Relaxed structures: Im-3m Li(100) on P4132 Ta3Al2C(100)

4 cells of Li(100) on 1 of Ta3Al2C(100), with [010] along [010]; the film is strained by +1.4% and +1.4% in the plane and −2.0% along its normal. The learned potential PET-MAD placed the film on the substrate, for up to three pairs of terminations. DFT then relaxed up to 6 Å on each side of the interface, with the rest of the substrate held and the rest of the film rigid, and the same atoms of each slab alone.

The interface (14 Al, 7 C, 28 Li and 21 Ta atoms), relaxed in r2SCAN+rVV10:
70
Lattice="7.0432 0 0 0 7.0432 0 0 0 35.84" pbc="T T F"
Al 2.221 2.059 6.581
Ta 6.822 0.896 6.859
Ta 0.291 4.331 7.386
Al 4.817 5.961 7.375
C 6.137 2.657 7.803
Ta 2.03 6.684 8.043
Al 3.033 4.02 8.17
Ta 4.408 1.501 8.443
Ta 0.87 2.084 9.143
Al 6.544 6.517 9.231
Ta 5.618 3.837 9.628
C 2.646 0.892 9.654
Al 1.283 4.765 10.02
Ta 3.844 6.162 10.211
Ta 3.214 2.639 10.843
Al 5.777 1.257 11.012
Ta 1.45 0.312 11.422
C 4.408 4.403 11.403
Al 0.495 3.026 11.805
Ta 6.163 5.601 11.969
Ta 2.641 4.963 12.607
Al 4.016 0.494 12.782
Ta 4.974 3.22 13.171
C 0.882 6.153 13.165
Al 2.256 2.256 13.561
Ta 6.731 0.882 13.728
Ta 0.315 4.404 14.353
Al 4.779 5.775 14.554
C 6.161 2.616 14.931
Ta 2.066 6.731 14.958
Al 3.004 4.022 15.319
Ta 4.388 1.438 15.485
Ta 0.88 2.1 16.163
Al 6.557 6.548 16.277
Ta 5.574 3.834 16.616
C 2.672 0.898 16.702
Al 1.255 4.738 17.145
Ta 3.824 6.12 17.306
Ta 3.311 2.585 17.883
Al 5.823 1.27 18.086
Ta 1.46 0.263 18.276
C 4.374 4.398 18.355
Li 6.085 5.616 18.898
Li 0.573 3.015 18.987
Li 2.828 4.945 19.718
Li 4.088 0.32 19.945
Li 5.087 3.325 19.97
Li 2.489 2.052 20.734
Li 6.706 0.98 20.877
Li 0.233 4.866 21.307
Li 1.932 6.674 22.346
Li 4.883 6.152 22.565
Li 4.812 2.729 22.687
Li 1.288 2.863 22.923
Li 3.14 1.058 24.518
Li 6.662 1.058 24.518
Li 3.14 4.58 24.518
Li 6.662 4.58 24.518
Li 1.38 2.823 26.171
Li 4.901 2.823 26.171
Li 1.38 6.345 26.171
Li 4.901 6.345 26.171
Li 3.142 1.07 27.801
Li 6.664 1.07 27.801
Li 3.142 4.591 27.801
Li 6.664 4.591 27.801
Li 1.381 2.833 29.611
Li 4.903 2.833 29.611
Li 1.381 6.354 29.611
Li 4.903 6.354 29.611

The slab of P4132 Ta3Al2C(100) alone (14 Al, 7 C and 21 Ta atoms), relaxed in r2SCAN+rVV10:
42
Lattice="7.0432 0 0 0 7.0432 0 0 0 25.6" pbc="T T F"
Al 2.221 2.059 7.016
Ta 6.822 0.896 7.294
Ta 0.291 4.331 7.821
Al 4.817 5.961 7.809
C 6.137 2.657 8.237
Ta 2.03 6.684 8.477
Al 3.033 4.02 8.605
Ta 4.408 1.501 8.878
Ta 0.87 2.084 9.577
Al 6.544 6.517 9.666
C 2.646 0.892 10.088
Ta 5.618 3.837 10.063
Al 1.283 4.765 10.455
Ta 3.844 6.162 10.646
Ta 3.214 2.639 11.278
Al 5.777 1.257 11.446
C 4.408 4.403 11.837
Ta 1.45 0.312 11.857
Al 0.495 3.026 12.24
Ta 6.163 5.601 12.404
Ta 2.641 4.963 13.041
Al 4.016 0.494 13.217
Ta 4.971 3.231 13.61
C 0.87 6.154 13.601
Al 2.257 2.251 14.005
Ta 6.719 0.886 14.155
Ta 0.327 4.401 14.796
Al 4.769 5.778 15.009
C 6.167 2.611 15.349
Ta 2.069 6.712 15.386
Al 2.988 4.018 15.781
Ta 4.371 1.45 15.954
Ta 0.878 2.108 16.601
Al 6.555 6.529 16.721
Ta 5.55 3.832 17.014
C 2.663 0.861 17.134
Al 1.268 4.697 17.626
Ta 3.865 6.128 17.843
Ta 3.252 2.53 18.364
Al 5.823 1.316 18.493
Ta 1.401 0.207 18.597
C 4.248 4.275 18.612

The strained slab of Im-3m Li(100) alone (28 Li atoms), relaxed in r2SCAN+rVV10:
28
Lattice="7.0432 0 0 0 7.0432 0 0 0 24" pbc="T T F"
Li 1.398 2.842 6.39
Li 4.919 2.842 6.39
Li 1.398 6.364 6.39
Li 4.919 6.364 6.39
Li 3.158 1.08 8.29
Li 6.68 1.08 8.29
Li 3.158 4.602 8.29
Li 6.68 4.602 8.29
Li 1.397 2.839 10.086
Li 4.919 2.839 10.086
Li 1.397 6.361 10.086
Li 4.919 6.361 10.086
Li 3.158 1.076 12.002
Li 6.68 1.076 12.002
Li 3.158 4.598 12.002
Li 6.68 4.598 12.002
Li 1.397 2.841 13.654
Li 4.919 2.841 13.654
Li 1.397 6.363 13.654
Li 4.919 6.363 13.654
Li 3.16 1.088 15.284
Li 6.682 1.088 15.284
Li 3.16 4.609 15.284
Li 6.682 4.609 15.284
Li 1.399 2.851 17.095
Li 4.921 2.851 17.095
Li 1.399 6.373 17.095
Li 4.921 6.373 17.095

The interface (14 Al, 7 C, 28 Li and 21 Ta atoms), relaxed in r2SCAN+rVV10:
70
Lattice="7.0432 0 0 0 7.0432 0 0 0 35.84" pbc="T T F"
Al 5.847 1.212 6.749
Ta 3.381 2.653 6.725
C 4.414 4.303 7.159
Ta 1.431 0.411 7.381
Al 0.64 3.128 7.362
Ta 5.993 5.542 7.721
Ta 2.701 4.992 8.335
Al 4.004 0.495 8.472
C 0.846 6.098 8.827
Ta 4.966 3.182 8.982
Al 2.246 2.286 9.286
Ta 6.716 0.844 9.497
Ta 0.313 4.438 10.081
Al 4.772 5.801 10.268
C 6.206 2.636 10.663
Ta 2.07 6.735 10.654
Al 3.018 4.031 11.047
Ta 4.412 1.446 11.256
Ta 0.88 2.08 11.863
Al 6.549 6.549 12.038
C 2.641 0.88 12.424
Ta 5.601 3.84 12.424
Al 1.267 4.788 12.81
Ta 3.845 6.167 12.968
Ta 3.217 2.654 13.622
Al 5.794 1.275 13.804
Ta 1.458 0.311 14.21
C 4.418 4.415 14.183
Al 0.508 3.023 14.591
Ta 6.178 5.605 14.762
Ta 2.64 4.959 15.361
Al 4.029 0.511 15.544
Ta 4.938 3.223 15.964
C 0.836 6.132 15.984
Al 2.245 2.252 16.366
Ta 6.739 0.918 16.514
Ta 0.262 4.315 17.124
Al 4.835 5.869 17.361
Ta 2.142 6.731 17.522
C 6.112 2.636 17.843
Al 2.984 4.034 18.11
Ta 4.378 1.519 18.162
Li 0.935 2.048 18.764
Li 6.673 6.719 19.183
Li 5.421 3.997 19.254
Li 1.344 4.798 20.043
Li 3.756 6.25 20.033
Li 2.939 2.317 20.528
Li 6.117 2.081 20.874
Li 6.189 5.61 21.685
Li 1.375 0.31 22.067
Li 4.09 3.965 22.51
Li 4.371 0.547 22.584
Li 0.961 3.66 22.703
Li 2.627 2.114 24.529
Li 6.149 2.114 24.529
Li 2.627 5.635 24.529
Li 6.149 5.635 24.529
Li 0.867 0.357 26.181
Li 4.388 0.357 26.181
Li 0.867 3.878 26.181
Li 4.388 3.878 26.181
Li 2.629 2.125 27.811
Li 6.151 2.125 27.811
Li 2.629 5.647 27.811
Li 6.151 5.647 27.811
Li 0.868 0.367 29.621
Li 4.39 0.367 29.621
Li 0.868 3.888 29.621
Li 4.39 3.888 29.621

The slab of P4132 Ta3Al2C(100) alone (14 Al, 7 C and 21 Ta atoms), relaxed in r2SCAN+rVV10:
42
Lattice="7.0432 0 0 0 7.0432 0 0 0 25.6" pbc="T T F"
Al 5.847 1.212 7.126
Ta 3.381 2.653 7.101
C 4.414 4.303 7.535
Al 0.64 3.128 7.738
Ta 1.431 0.411 7.758
Ta 5.993 5.542 8.098
Ta 2.701 4.992 8.712
Al 4.004 0.495 8.848
C 0.846 6.098 9.203
Ta 4.966 3.182 9.358
Al 2.246 2.286 9.662
Ta 6.716 0.844 9.874
Ta 0.313 4.438 10.457
Al 4.772 5.801 10.645
C 6.206 2.636 11.039
Ta 2.07 6.735 11.031
Al 3.018 4.031 11.424
Ta 4.412 1.446 11.633
Ta 0.88 2.08 12.239
Al 6.549 6.549 12.414
C 2.641 0.88 12.8
Ta 5.601 3.84 12.8
Al 1.267 4.788 13.187
Ta 3.853 6.177 13.34
Ta 3.219 2.64 13.995
Al 5.803 1.263 14.194
Ta 1.468 0.309 14.6
C 4.409 4.448 14.556
Al 0.526 3.014 14.969
Ta 6.206 5.59 15.159
Ta 2.641 4.953 15.738
Al 4.044 0.512 15.938
Ta 4.938 3.215 16.276
C 0.83 6.105 16.388
Al 2.265 2.263 16.772
Ta 6.778 0.916 16.948
Ta 0.27 4.233 17.501
Al 4.904 5.922 17.831
Ta 2.166 6.712 17.829
C 6.053 2.663 18.09
Ta 4.414 1.621 18.531
Al 3.012 4.111 18.513

The interface (14 Al, 7 C, 28 Li and 21 Ta atoms), relaxed in r2SCAN+rVV10:
70
Lattice="7.0432 0 0 0 7.0432 0 0 0 35.84" pbc="T T F"
Ta 1.567 0.336 6.674
C 4.484 4.613 6.688
Al 0.409 2.927 6.776
Ta 6.315 5.473 6.913
Ta 2.621 4.923 7.487
Al 4.132 0.522 7.623
Ta 4.949 3.265 8.249
C 0.902 6.148 8.165
Al 2.271 2.259 8.556
Ta 6.703 0.856 8.693
Ta 0.315 4.433 9.347
Al 4.767 5.817 9.51
C 6.193 2.637 9.902
Ta 2.091 6.721 9.911
Al 3.019 4.032 10.291
Ta 4.415 1.437 10.482
Ta 0.874 2.072 11.111
Al 6.549 6.547 11.279
C 2.641 0.88 11.663
Ta 5.601 3.84 11.663
Al 1.267 4.788 12.049
Ta 3.84 6.163 12.224
Ta 3.205 2.646 12.869
Al 5.778 1.267 13.029
Ta 1.451 0.302 13.417
C 4.406 4.395 13.428
Al 0.499 3.018 13.82
Ta 6.171 5.587 13.985
Ta 2.637 4.962 14.636
Al 4.015 0.505 14.792
Ta 4.951 3.201 15.233
C 0.865 6.159 15.201
Al 2.256 2.261 15.612
Ta 6.729 0.889 15.698
Ta 0.301 4.349 16.379
Al 4.772 5.807 16.554
Ta 2.109 6.766 16.86
C 6.119 2.632 17.017
Ta 4.392 1.452 17.431
Al 2.928 3.999 17.42
Ta 0.825 2.008 18.01
Al 6.651 6.571 18.286
Li 5.542 3.867 18.587
Li 1.239 4.704 19.24
Li 4.018 6.152 19.203
Li 3.238 2.608 19.905
Li 1.77 0.256 20.07
Li 5.9 1.317 20.288
Li 6.198 5.28 21.031
Li 2.751 4.957 21.622
Li 0.823 2.868 21.943
Li 4.233 0.162 22.461
Li 4.7 3.189 22.535
Li 0.748 6.966 22.715
Li 2.599 1.648 24.468
Li 6.121 1.648 24.468
Li 2.599 5.17 24.468
Li 6.121 5.17 24.468
Li 0.839 3.413 26.12
Li 4.36 3.413 26.12
Li 0.839 6.935 26.12
Li 4.36 6.935 26.12
Li 2.601 1.66 27.75
Li 6.123 1.66 27.75
Li 2.601 5.181 27.75
Li 6.123 5.181 27.75
Li 0.84 3.423 29.561
Li 4.362 3.423 29.561
Li 0.84 6.945 29.561
Li 4.362 6.945 29.561

The slab of P4132 Ta3Al2C(100) alone (14 Al, 7 C and 21 Ta atoms), relaxed in r2SCAN+rVV10:
42
Lattice="7.0432 0 0 0 7.0432 0 0 0 25.6" pbc="T T F"
Ta 1.567 0.336 7.012
C 4.484 4.613 7.026
Al 0.409 2.927 7.113
Ta 6.315 5.473 7.251
Ta 2.621 4.923 7.825
Al 4.132 0.522 7.961
C 0.902 6.148 8.503
Ta 4.949 3.265 8.587
Al 2.271 2.259 8.894
Ta 6.703 0.856 9.031
Ta 0.315 4.433 9.685
Al 4.767 5.817 9.848
C 6.193 2.637 10.24
Ta 2.091 6.721 10.249
Al 3.019 4.032 10.629
Ta 4.415 1.437 10.819
Ta 0.874 2.072 11.449
Al 6.549 6.547 11.617
C 2.641 0.88 12.001
Ta 5.601 3.84 12.001
Al 1.267 4.788 12.387
Ta 3.84 6.163 12.562
Ta 3.21 2.642 13.202
Al 5.772 1.268 13.365
Ta 1.456 0.303 13.765
C 4.404 4.395 13.78
Al 0.5 3.023 14.159
Ta 6.163 5.582 14.332
Ta 2.625 4.934 14.981
Al 4.026 0.48 15.152
C 0.847 6.156 15.546
Ta 4.955 3.191 15.584
Al 2.27 2.249 15.928
Ta 6.73 0.907 16.008
Ta 0.289 4.328 16.726
Al 4.785 5.769 17.013
Ta 2.109 6.771 17.133
C 6.13 2.65 17.412
Ta 4.435 1.448 17.801
Al 2.88 3.935 17.758
Ta 0.865 1.929 18.313
Al 6.738 6.599 18.618
